Relaxed crystal structures

Ba2FeO3Br (P4/nmm), relaxed in r2SCAN+U:
{"group": "P4/nmm", "origin": 2, "cell": {"a": 4.073, "c": 16.125}, "sites": [["Ba", "2c", 0.25, 0.25, 0.0909], ["Ba", "2c", 0.25, 0.25, 0.3254], ["Fe", "2c", 0.25, 0.25, 0.8062], ["O", "2c", 0.25, 0.25, 0.9232], ["O", "4f", 0.75, 0.25, 0.214], ["Br", "2c", 0.25, 0.25, 0.5823]]}

KLaFeO3Cl (P4/nmm), relaxed in r2SCAN+U:
{"group": "P4/nmm", "origin": 2, "cell": {"a": 3.966, "c": 15.146}, "sites": [["K", "2c", 0.25, 0.25, 0.0798], ["La", "2c", 0.25, 0.25, 0.3425], ["Fe", "2c", 0.25, 0.25, 0.7864], ["O", "2c", 0.25, 0.25, 0.9029], ["O", "4f", 0.75, 0.25, 0.2581], ["Cl", "2c", 0.25, 0.25, 0.5655]]}

KFeThO4 (P4/nmm), relaxed in r2SCAN+U:
{"group": "P4/nmm", "origin": 2, "cell": {"a": 3.812, "c": 13.953}, "sites": [["K", "2c", 0.25, 0.25, 0.0848], ["Th", "2c", 0.25, 0.25, 0.3898], ["Fe", "2c", 0.25, 0.25, 0.7619], ["O", "2c", 0.25, 0.25, 0.8892], ["O", "4f", 0.75, 0.25, 0.2898], ["O", "2c", 0.25, 0.25, 0.553]]}

TlBiFeO3Cl (P4/nmm), relaxed in r2SCAN+U:
{"group": "P4/nmm", "origin": 2, "cell": {"a": 3.814, "c": 16.984}, "sites": [["Tl", "2c", 0.25, 0.25, 0.0758], ["Bi", "2c", 0.25, 0.25, 0.3434], ["Fe", "2c", 0.25, 0.25, 0.775], ["O", "2c", 0.25, 0.25, 0.8805], ["O", "4f", 0.75, 0.25, 0.2676], ["Cl", "2c", 0.25, 0.25, 0.5734]]}

Ra2FeO3I (P4/nmm), relaxed in r2SCAN+U:
{"group": "P4/nmm", "origin": 2, "cell": {"a": 4.153, "c": 18.18}, "sites": [["Ra", "2c", 0.25, 0.25, 0.0836], ["Ra", "2c", 0.25, 0.25, 0.2989], ["Fe", "2c", 0.25, 0.25, 0.823], ["O", "2c", 0.25, 0.25, 0.926], ["O", "4f", 0.75, 0.25, 0.195], ["I", "2c", 0.25, 0.25, 0.5929]]}

Sr2FeO3Br (P4/nmm), relaxed in r2SCAN+U:
{"group": "P4/nmm", "origin": 2, "cell": {"a": 3.938, "c": 15.543}, "sites": [["Sr", "2c", 0.25, 0.25, 0.0886], ["Sr", "2c", 0.25, 0.25, 0.3165], ["Fe", "2c", 0.25, 0.25, 0.8092], ["O", "2c", 0.25, 0.25, 0.9312], ["O", "4f", 0.75, 0.25, 0.2121], ["Br", "2c", 0.25, 0.25, 0.5919]]}
